Relaxed structures from a DFT study of a neutral P atom on Si's site in clean Si(001)-2×1, with its top layer of As

They can include metastable forms and reference structures, such as a clean host or a free molecule. Learned potentials proposed many of the starting structures, and made any amorphous part.

A slab (As16H32PSi207, net moment 1 μB), relaxed in r2SCAN+rVV10 with the first 64 atoms held:
256
Lattice="15.3748 0 0 0 15.3748 0 0 0 32.5" pbc="T T F"
H 1.133 1.922 6
H 2.711 1.922 6
H 4.977 1.922 6
H 6.554 1.922 6
H 8.82 1.922 6
H 10.398 1.922 6
H 12.664 1.922 6
H 14.242 1.922 6
H 1.133 5.766 6
H 2.711 5.766 6
H 4.977 5.766 6
H 6.554 5.766 6
H 8.82 5.766 6
H 10.398 5.766 6
H 12.664 5.766 6
H 14.242 5.766 6
H 1.133 9.609 6
H 2.711 9.609 6
H 4.977 9.609 6
H 6.554 9.609 6
H 8.82 9.609 6
H 10.398 9.609 6
H 12.664 9.609 6
H 14.242 9.609 6
H 1.133 13.453 6
H 2.711 13.453 6
H 4.977 13.453 6
H 6.554 13.453 6
H 8.82 13.453 6
H 10.398 13.453 6
H 12.664 13.453 6
H 14.242 13.453 6
Si 0 1.922 6.968
Si 3.844 1.922 6.968
Si 7.687 1.922 6.968
Si 11.531 1.922 6.968
Si 0 5.766 6.968
Si 3.844 5.766 6.968
Si 7.687 5.766 6.968
Si 11.531 5.766 6.968
Si 0 9.609 6.968
Si 3.844 9.609 6.968
Si 7.687 9.609 6.968
Si 11.531 9.609 6.968
Si 0 13.453 6.968
Si 3.844 13.453 6.968
Si 7.687 13.453 6.968
Si 11.531 13.453 6.968
Si 0 0 8.327
Si 3.844 0 8.327
Si 7.687 0 8.327
Si 11.531 0 8.327
Si 0 3.844 8.327
Si 3.844 3.844 8.327
Si 7.687 3.844 8.327
Si 11.531 3.844 8.327
Si 0 7.687 8.327
Si 3.844 7.687 8.327
Si 7.687 7.687 8.327
Si 11.531 7.687 8.327
Si 0 11.531 8.327
Si 3.844 11.531 8.327
Si 7.687 11.531 8.327
Si 11.531 11.531 8.327
Si 1.921 -0.001 9.681
Si 5.766 0 9.689
Si 9.61 0 9.68
Si 13.453 0.001 9.688
Si 1.922 3.844 9.68
Si 5.766 3.844 9.688
Si 9.609 3.844 9.68
Si 13.453 3.844 9.688
Si 1.922 7.687 9.68
Si 5.766 7.687 9.688
Si 9.609 7.687 9.68
Si 13.453 7.687 9.688
Si 1.921 11.532 9.681
Si 5.766 11.531 9.688
Si 9.61 11.531 9.68
Si 13.453 11.531 9.688
Si 1.922 1.922 11.035
Si 9.61 1.922 11.035
Si 1.922 5.766 11.035
Si 9.61 5.766 11.035
Si 1.922 9.609 11.035
Si 9.61 9.609 11.035
Si 1.92 13.453 11.037
Si 9.61 13.453 11.035
Si 13.452 13.453 11.049
Si 5.766 1.922 11.05
Si 13.453 1.922 11.05
Si 5.766 5.766 11.05
Si 13.453 5.766 11.05
Si 5.766 9.609 11.05
Si 13.454 9.609 11.05
Si 5.766 13.453 11.051
Si 0.009 1.923 12.402
Si 3.835 1.922 12.4
Si 7.698 1.922 12.401
Si 11.523 1.922 12.401
Si 0.009 5.766 12.402
Si 3.835 5.766 12.401
Si 7.698 5.766 12.401
Si 11.522 5.766 12.401
Si 0.009 9.608 12.402
Si 3.834 9.609 12.4
Si 7.698 9.609 12.401
Si 11.523 9.609 12.401
Si 0.004 13.453 12.402
Si 3.834 13.452 12.402
Si 7.698 13.453 12.401
Si 11.523 13.453 12.402
Si 0.011 0.001 13.76
Si 3.83 0.001 13.759
Si 7.704 0 13.76
Si 11.519 0.001 13.76
Si 0.014 3.845 13.762
Si 3.83 3.844 13.76
Si 7.703 3.844 13.76
Si 11.518 3.844 13.761
Si 0.014 7.687 13.762
Si 3.83 7.688 13.76
Si 7.703 7.687 13.76
Si 11.518 7.687 13.761
Si 0.011 11.53 13.761
Si 3.83 11.53 13.76
Si 7.703 11.53 13.76
Si 11.518 11.53 13.761
Si 5.767 0.001 15.087
Si 9.612 0 15.148
Si 13.451 0.006 15.094
Si 1.922 3.845 15.149
Si 5.766 3.844 15.088
Si 9.611 3.844 15.149
Si 13.452 3.845 15.093
Si 1.923 7.687 15.149
Si 5.767 7.688 15.088
Si 9.611 7.688 15.149
Si 13.453 7.687 15.093
Si 1.92 11.532 15.146
Si 5.767 11.53 15.088
Si 9.612 11.531 15.149
Si 13.451 11.526 15.095
Si 1.92 15.373 15.145
Si 5.766 1.922 16.434
Si 13.448 1.928 16.446
Si 5.766 5.766 16.433
Si 13.453 5.766 16.441
Si 5.767 9.609 16.435
Si 13.448 9.603 16.447
Si 5.768 13.453 16.432
Si 13.458 13.453 16.433
Si 1.918 1.919 16.514
Si 9.612 1.922 16.52
Si 1.925 5.766 16.523
Si 9.611 5.766 16.521
Si 1.92 9.611 16.516
Si 9.612 9.609 16.521
Si 1.926 13.453 16.517
Si 9.613 13.453 16.519
Si 3.884 1.915 17.826
Si 7.646 1.918 17.834
Si 15.331 1.923 17.838
Si 3.892 5.765 17.839
Si 7.643 5.766 17.833
Si 11.575 5.767 17.843
Si 15.333 5.766 17.84
Si 3.886 9.613 17.83
Si 7.647 9.612 17.835
Si 15.332 9.607 17.84
Si 3.893 13.451 17.835
Si 7.644 13.453 17.831
Si 11.583 13.453 17.832
Si 15.336 13.453 17.833
Si 11.568 1.932 17.852
Si 11.569 9.6 17.853
Si 3.913 -0.001 19.192
Si 15.317 -0.001 19.193
Si 3.902 3.833 19.186
Si 7.625 3.843 19.187
Si 15.311 3.845 19.2
Si 11.583 3.859 19.219
Si 3.905 7.694 19.191
Si 7.625 7.688 19.189
Si 11.583 7.674 19.221
Si 15.311 7.686 19.202
Si 3.916 11.53 19.195
Si 7.627 11.533 19.193
Si 11.606 11.535 19.194
Si 15.319 11.533 19.193
Si 7.626 15.372 19.192
Si 11.604 15.373 19.194
Si 1.928 -0.001 20.42
Si 1.925 3.842 20.423
Si 1.926 7.688 20.425
Si 1.931 11.531 20.42
Si 9.618 11.541 20.412
Si 9.616 15.367 20.411
Si 9.587 3.858 20.451
Si 9.587 7.678 20.454
Si 5.765 3.821 20.657
Si 13.453 3.845 20.688
Si 5.77 7.704 20.666
Si 13.454 7.688 20.69
Si 5.773 11.53 20.682
Si 13.465 11.535 20.678
Si 5.77 15.372 20.679
Si 13.463 15.373 20.68
Si 1.933 1.919 21.725
Si 9.622 1.911 21.714
Si 1.941 5.764 21.726
Si 1.936 9.611 21.725
Si 9.624 9.625 21.717
Si 1.931 13.452 21.725
Si 9.615 13.455 21.725
Si 9.557 5.767 21.794
Si 5.767 5.758 22.011
Si 5.781 1.916 22.092
Si 13.467 1.918 22.091
Si 13.448 5.765 22.098
Si 5.787 9.612 22.099
Si 13.47 9.617 22.09
Si 5.775 13.453 22.09
Si 13.462 13.454 22.092
Si 3.681 1.918 23.248
Si 7.889 1.891 23.245
Si 11.366 1.908 23.24
Si 3.7 5.763 23.247
Si 3.684 9.612 23.25
Si 11.372 9.632 23.241
Si 3.678 13.452 23.249
Si 11.363 13.455 23.248
Si 0.19 1.92 23.253
Si 0.187 5.765 23.253
P 7.805 5.766 23.264
Si 11.348 5.768 23.289
Si 0.192 9.611 23.252
Si 7.898 9.645 23.256
Si 0.186 13.453 23.252
Si 7.87 13.456 23.252
As 0.657 -0.001 24.68
As 3.21 -0.002 24.677
As 10.898 -0.001 24.675
As 0.664 3.843 24.679
As 3.22 3.841 24.675
As 8.378 3.783 24.667
As 10.9 3.804 24.683
As 0.665 7.687 24.678
As 3.221 7.686 24.674
As 10.92 7.738 24.686
As 8.407 7.769 24.689
As 0.657 11.532 24.68
As 3.211 11.531 24.678
As 8.347 11.547 24.684
As 10.899 11.539 24.677
As 8.347 15.369 24.68

A slab (As16H32PSi207, net moment 1 μB), relaxed in r2SCAN+rVV10 with the first 64 atoms held:
256
Lattice="15.3748 0 0 0 15.3748 0 0 0 32.5" pbc="T T F"
H 1.133 1.922 6
H 2.711 1.922 6
H 4.977 1.922 6
H 6.554 1.922 6
H 8.82 1.922 6
H 10.398 1.922 6
H 12.664 1.922 6
H 14.242 1.922 6
H 1.133 5.766 6
H 2.711 5.766 6
H 4.977 5.766 6
H 6.554 5.766 6
H 8.82 5.766 6
H 10.398 5.766 6
H 12.664 5.766 6
H 14.242 5.766 6
H 1.133 9.609 6
H 2.711 9.609 6
H 4.977 9.609 6
H 6.554 9.609 6
H 8.82 9.609 6
H 10.398 9.609 6
H 12.664 9.609 6
H 14.242 9.609 6
H 1.133 13.453 6
H 2.711 13.453 6
H 4.977 13.453 6
H 6.554 13.453 6
H 8.82 13.453 6
H 10.398 13.453 6
H 12.664 13.453 6
H 14.242 13.453 6
Si 0 1.922 6.968
Si 3.844 1.922 6.968
Si 7.687 1.922 6.968
Si 11.531 1.922 6.968
Si 0 5.766 6.968
Si 3.844 5.766 6.968
Si 7.687 5.766 6.968
Si 11.531 5.766 6.968
Si 0 9.609 6.968
Si 3.844 9.609 6.968
Si 7.687 9.609 6.968
Si 11.531 9.609 6.968
Si 0 13.453 6.968
Si 3.844 13.453 6.968
Si 7.687 13.453 6.968
Si 11.531 13.453 6.968
Si 0 0 8.327
Si 3.844 0 8.327
Si 7.687 0 8.327
Si 11.531 0 8.327
Si 0 3.844 8.327
Si 3.844 3.844 8.327
Si 7.687 3.844 8.327
Si 11.531 3.844 8.327
Si 0 7.687 8.327
Si 3.844 7.687 8.327
Si 7.687 7.687 8.327
Si 11.531 7.687 8.327
Si 0 11.531 8.327
Si 3.844 11.531 8.327
Si 7.687 11.531 8.327
Si 11.531 11.531 8.327
Si 1.921 -0.001 9.681
Si 5.766 0 9.689
Si 9.61 0 9.68
Si 13.453 0.001 9.688
Si 1.922 3.844 9.68
Si 5.766 3.844 9.688
Si 9.609 3.844 9.68
Si 13.453 3.844 9.688
Si 1.922 7.687 9.68
Si 5.766 7.687 9.688
Si 9.609 7.687 9.68
Si 13.453 7.687 9.688
Si 1.921 11.532 9.681
Si 5.766 11.531 9.689
Si 9.61 11.531 9.68
Si 13.453 11.531 9.688
Si 1.922 1.922 11.035
Si 9.61 1.922 11.035
Si 1.922 5.765 11.035
Si 9.61 5.765 11.035
Si 1.921 9.609 11.035
Si 9.61 9.609 11.035
Si 1.92 13.453 11.037
Si 9.61 13.453 11.035
Si 13.452 13.454 11.049
Si 5.766 1.922 11.05
Si 13.453 1.922 11.05
Si 5.766 5.765 11.05
Si 13.453 5.765 11.05
Si 5.766 9.609 11.05
Si 13.453 9.609 11.05
Si 5.766 13.453 11.051
Si 0.009 1.923 12.402
Si 3.834 1.922 12.4
Si 7.698 1.922 12.401
Si 11.523 1.922 12.401
Si 0.009 5.765 12.402
Si 3.835 5.765 12.401
Si 7.698 5.765 12.401
Si 11.522 5.765 12.401
Si 0.009 9.608 12.402
Si 3.834 9.609 12.4
Si 7.698 9.609 12.401
Si 11.523 9.608 12.401
Si 0.004 13.454 12.402
Si 3.834 13.453 12.402
Si 7.698 13.453 12.401
Si 11.523 13.453 12.402
Si 0.012 0.002 13.762
Si 3.83 0.001 13.76
Si 7.704 0 13.76
Si 11.519 0.001 13.76
Si 0.014 3.844 13.762
Si 3.83 3.843 13.76
Si 7.703 3.843 13.76
Si 11.518 3.843 13.761
Si 0.014 7.686 13.762
Si 3.829 7.687 13.76
Si 7.703 7.687 13.76
Si 11.518 7.687 13.761
Si 0.01 11.531 13.76
Si 3.829 11.53 13.759
Si 7.703 11.531 13.76
Si 11.518 11.53 13.76
Si 1.921 0 15.147
Si 5.767 0.001 15.088
Si 9.612 0 15.149
Si 13.451 0.005 15.095
Si 1.923 3.844 15.149
Si 5.766 3.843 15.088
Si 9.611 3.843 15.149
Si 13.452 3.844 15.093
Si 1.922 7.686 15.149
Si 5.766 7.687 15.088
Si 9.61 7.687 15.149
Si 13.453 7.685 15.092
Si 1.919 11.534 15.144
Si 5.767 11.53 15.087
Si 9.612 11.531 15.148
Si 13.451 11.525 15.094
Si 5.767 1.922 16.436
Si 13.448 1.928 16.448
Si 5.765 5.765 16.433
Si 13.453 5.764 16.441
Si 5.766 9.609 16.434
Si 13.448 9.602 16.446
Si 5.768 13.453 16.432
Si 13.458 13.452 16.433
Si 1.921 1.921 16.518
Si 9.613 1.921 16.522
Si 1.925 5.765 16.523
Si 9.611 5.764 16.521
Si 1.917 9.613 16.512
Si 9.612 9.609 16.52
Si 1.926 13.453 16.518
Si 9.613 13.453 16.519
Si 3.888 1.92 17.833
Si 7.647 1.917 17.835
Si 15.332 1.923 17.84
Si 3.892 5.766 17.839
Si 7.643 5.764 17.833
Si 11.575 5.763 17.843
Si 15.332 5.764 17.84
Si 3.882 9.617 17.824
Si 7.646 9.611 17.833
Si 15.331 9.607 17.839
Si 3.893 13.455 17.835
Si 7.644 13.453 17.831
Si 11.584 13.452 17.832
Si 15.336 13.452 17.833
Si 11.569 1.93 17.854
Si 11.569 9.599 17.851
Si 3.916 0.001 19.196
Si 3.907 3.839 19.195
Si 7.626 3.841 19.189
Si 15.312 3.844 19.201
Si 11.584 3.856 19.221
Si 3.899 7.7 19.183
Si 7.624 7.687 19.187
Si 11.583 7.671 19.218
Si 15.31 7.685 19.2
Si 3.913 11.533 19.191
Si 7.626 11.532 19.191
Si 11.605 11.532 19.193
Si 15.317 11.531 19.193
Si 7.628 15.371 19.194
Si 11.605 15.37 19.195
Si 15.319 15.372 19.193
Si 1.93 0 20.421
Si 1.926 3.843 20.426
Si 1.924 7.689 20.422
Si 9.586 7.67 20.45
Si 1.929 11.532 20.42
Si 9.616 11.536 20.409
Si 9.618 15.362 20.413
Si 9.587 3.849 20.453
Si 5.774 0.002 20.684
Si 5.773 3.829 20.669
Si 13.454 3.842 20.69
Si 5.762 7.711 20.654
Si 13.452 7.685 20.688
Si 5.769 11.535 20.677
Si 13.462 11.531 20.68
Si 13.465 15.368 20.679
Si 1.937 1.92 21.726
Si 9.625 1.904 21.719
Si 1.941 5.767 21.726
Si 1.931 9.611 21.724
Si 9.621 9.617 21.712
Si 9.615 13.447 21.724
Si 1.93 13.453 21.725
Si 9.557 5.761 21.792
Si 5.77 5.781 22.012
Si 5.791 1.919 22.102
Si 13.472 1.912 22.09
Si 13.448 5.764 22.099
Si 5.776 9.616 22.089
Si 13.464 9.611 22.092
Si 13.462 13.45 22.093
Si 5.775 13.453 22.09
Si 3.686 1.919 23.249
Si 11.374 1.895 23.241
Si 3.701 5.769 23.248
Si 3.678 9.613 23.248
Si 7.884 9.638 23.238
Si 11.362 9.619 23.241
Si 11.363 13.445 23.248
Si 3.677 13.452 23.249
Si 0.194 1.919 23.253
Si 7.902 1.883 23.26
Si 0.188 5.766 23.253
P 7.804 5.766 23.259
Si 11.346 5.755 23.289
Si 0.188 9.611 23.252
Si 7.871 13.446 23.251
Si 0.186 13.453 23.252
As 0.659 -0.001 24.68
As 3.212 -0.001 24.678
As 8.416 3.748 24.699
As 0.666 3.844 24.678
As 3.222 3.844 24.674
As 10.926 3.786 24.689
As 0.663 7.688 24.679
As 3.219 7.689 24.675
As 8.364 7.738 24.658
As 10.888 7.718 24.68
As 0.655 11.531 24.68
As 3.209 11.532 24.678
As 8.341 11.532 24.678
As 10.893 11.528 24.676
As 8.351 15.353 24.685
As 10.902 15.361 24.676

A slab (As16H32PSi207, net moment 1 μB), relaxed in r2SCAN+rVV10 with the first 64 atoms held:
256
Lattice="15.3748 0 0 0 15.3748 0 0 0 32.5" pbc="T T F"
H 1.133 1.922 6
H 2.711 1.922 6
H 4.977 1.922 6
H 6.554 1.922 6
H 8.82 1.922 6
H 10.398 1.922 6
H 12.664 1.922 6
H 14.242 1.922 6
H 1.133 5.766 6
H 2.711 5.766 6
H 4.977 5.766 6
H 6.554 5.766 6
H 8.82 5.766 6
H 10.398 5.766 6
H 12.664 5.766 6
H 14.242 5.766 6
H 1.133 9.609 6
H 2.711 9.609 6
H 4.977 9.609 6
H 6.554 9.609 6
H 8.82 9.609 6
H 10.398 9.609 6
H 12.664 9.609 6
H 14.242 9.609 6
H 1.133 13.453 6
H 2.711 13.453 6
H 4.977 13.453 6
H 6.554 13.453 6
H 8.82 13.453 6
H 10.398 13.453 6
H 12.664 13.453 6
H 14.242 13.453 6
Si 0 1.922 6.968
Si 3.844 1.922 6.968
Si 7.687 1.922 6.968
Si 11.531 1.922 6.968
Si 0 5.766 6.968
Si 3.844 5.766 6.968
Si 7.687 5.766 6.968
Si 11.531 5.766 6.968
Si 0 9.609 6.968
Si 3.844 9.609 6.968
Si 7.687 9.609 6.968
Si 11.531 9.609 6.968
Si 0 13.453 6.968
Si 3.844 13.453 6.968
Si 7.687 13.453 6.968
Si 11.531 13.453 6.968
Si 0 0 8.327
Si 3.844 0 8.327
Si 7.687 0 8.327
Si 11.531 0 8.327
Si 0 3.844 8.327
Si 3.844 3.844 8.327
Si 7.687 3.844 8.327
Si 11.531 3.844 8.327
Si 0 7.687 8.327
Si 3.844 7.687 8.327
Si 7.687 7.687 8.327
Si 11.531 7.687 8.327
Si 0 11.531 8.327
Si 3.844 11.531 8.327
Si 7.687 11.531 8.327
Si 11.531 11.531 8.327
Si 1.922 0 9.68
Si 5.766 0 9.689
Si 9.609 0 9.68
Si 13.453 -0.001 9.688
Si 1.922 3.844 9.68
Si 5.765 3.844 9.688
Si 9.609 3.843 9.68
Si 13.453 3.843 9.688
Si 1.922 7.688 9.68
Si 5.766 7.687 9.688
Si 9.609 7.687 9.68
Si 13.453 7.688 9.688
Si 1.922 11.531 9.68
Si 5.766 11.531 9.689
Si 9.609 11.531 9.68
Si 13.453 11.532 9.688
Si 1.922 1.921 11.035
Si 9.61 1.921 11.035
Si 13.453 1.921 11.05
Si 1.922 5.766 11.035
Si 9.61 5.765 11.035
Si 13.453 5.766 11.05
Si 1.922 9.61 11.035
Si 9.61 9.609 11.035
Si 13.453 9.611 11.05
Si 1.922 13.453 11.036
Si 9.609 13.453 11.036
Si 5.766 1.922 11.05
Si 5.766 5.766 11.05
Si 5.766 9.609 11.05
Si 5.766 13.453 11.052
Si 13.453 13.453 11.05
Si 0.009 1.921 12.401
Si 3.835 1.921 12.401
Si 7.697 1.922 12.401
Si 11.523 1.92 12.401
Si 0.009 5.766 12.401
Si 3.834 5.765 12.401
Si 7.697 5.766 12.401
Si 11.522 5.764 12.401
Si 0.009 9.611 12.401
Si 3.835 9.609 12.401
Si 7.697 9.609 12.401
Si 11.522 9.61 12.401
Si 0.009 13.454 12.402
Si 3.835 13.452 12.403
Si 7.697 13.453 12.403
Si 11.521 13.452 12.402
Si 0.015 0 13.762
Si 3.829 0 13.762
Si 7.702 0.002 13.761
Si 11.516 -0.001 13.761
Si 0.013 3.843 13.759
Si 3.829 3.844 13.759
Si 7.703 3.844 13.76
Si 11.518 3.841 13.759
Si 0.013 7.69 13.759
Si 3.829 7.687 13.76
Si 7.703 7.687 13.759
Si 11.518 7.688 13.759
Si 0.015 11.532 13.761
Si 3.83 11.529 13.761
Si 7.702 11.53 13.762
Si 11.516 11.531 13.762
Si 5.766 0 15.091
Si 13.453 -0.002 15.089
Si 1.92 3.842 15.146
Si 5.766 3.843 15.087
Si 9.611 3.841 15.147
Si 13.453 3.843 15.089
Si 1.92 7.69 15.146
Si 5.766 7.688 15.087
Si 9.611 7.688 15.147
Si 13.453 7.688 15.089
Si 1.922 11.53 15.149
Si 5.766 11.53 15.091
Si 13.453 11.532 15.089
Si 1.923 0.002 15.152
Si 9.609 0.001 15.151
Si 9.608 11.529 15.153
Si 5.767 1.924 16.437
Si 13.453 1.921 16.435
Si 5.766 5.765 16.431
Si 13.453 5.765 16.434
Si 5.766 9.607 16.437
Si 13.453 9.61 16.435
Si 5.766 13.453 16.437
Si 13.453 13.453 16.437
Si 1.921 1.925 16.523
Si 9.611 1.923 16.524
Si 1.917 5.767 16.513
Si 9.615 5.764 16.514
Si 1.92 9.609 16.522
Si 9.61 9.605 16.525
Si 1.922 13.452 16.521
Si 9.61 13.453 16.522
Si 3.894 1.925 17.841
Si 7.639 1.922 17.841
Si 11.58 1.92 17.838
Si 15.327 1.92 17.837
Si 3.883 5.768 17.824
Si 7.649 5.763 17.825
Si 11.577 5.765 17.836
Si 15.33 5.765 17.835
Si 3.892 9.611 17.838
Si 7.637 9.605 17.843
Si 11.579 9.61 17.838
Si 15.326 9.61 17.837
Si 3.889 13.454 17.838
Si 7.643 13.452 17.838
Si 11.576 13.454 17.839
Si 15.332 13.451 17.838
Si 3.91 0.003 19.198
Si 7.627 0 19.197
Si 11.599 0 19.199
Si 11.602 3.843 19.195
Si 15.304 3.842 19.194
Si 3.902 3.858 19.193
Si 7.632 3.854 19.193
Si 3.899 7.679 19.189
Si 7.63 7.672 19.195
Si 11.601 7.687 19.196
Si 15.304 7.688 19.193
Si 3.907 11.53 19.197
Si 7.624 11.528 19.198
Si 11.597 11.532 19.198
Si 15.309 11.53 19.198
Si 15.311 15.373 19.196
Si 1.923 -0.001 20.422
Si 9.612 -0.001 20.425
Si 1.916 3.837 20.415
Si 9.615 3.837 20.418
Si 1.917 7.694 20.414
Si 9.614 7.691 20.419
Si 1.921 11.531 20.423
Si 9.61 11.53 20.423
Si 5.768 0.009 20.679
Si 13.455 0 20.684
Si 5.767 3.844 20.66
Si 13.455 3.846 20.688
Si 5.759 7.688 20.658
Si 13.453 7.684 20.688
Si 5.766 11.521 20.678
Si 13.454 11.53 20.684
Si 1.923 1.92 21.726
Si 9.612 1.921 21.73
Si 1.918 5.766 21.699
Si 9.612 5.763 21.707
Si 1.922 9.61 21.727
Si 9.611 9.609 21.728
Si 1.922 13.453 21.726
Si 9.611 13.452 21.727
P 5.763 5.766 22.047
Si 5.771 1.934 22.102
Si 13.456 1.922 22.093
Si 13.454 5.765 22.103
Si 5.765 9.596 22.1
Si 13.454 9.607 22.094
Si 5.767 13.453 22.094
Si 13.454 13.452 22.094
Si 3.674 1.918 23.247
Si 3.659 5.769 23.215
Si 7.876 5.757 23.231
Si 0.18 1.925 23.256
Si 7.865 1.921 23.255
Si 11.36 1.922 23.257
Si 0.194 5.766 23.251
Si 11.341 5.763 23.253
Si 0.177 9.608 23.256
Si 3.671 9.611 23.25
Si 7.861 9.609 23.251
Si 11.356 9.604 23.256
Si 0.179 13.453 23.253
Si 3.668 13.452 23.251
Si 7.866 13.453 23.253
Si 11.355 13.451 23.254
As 0.648 0.001 24.68
As 3.201 0.001 24.679
As 0.679 3.848 24.675
As 10.873 3.842 24.678
As 3.247 3.859 24.657
As 8.301 3.856 24.673
As 0.673 7.685 24.674
As 3.243 7.672 24.662
As 8.293 7.671 24.666
As 10.861 7.683 24.677
As 0.649 11.533 24.679
As 3.202 11.531 24.68
As 8.333 11.529 24.68
As 10.886 11.529 24.68
As 8.334 15.373 24.682
As 10.886 15.371 24.68
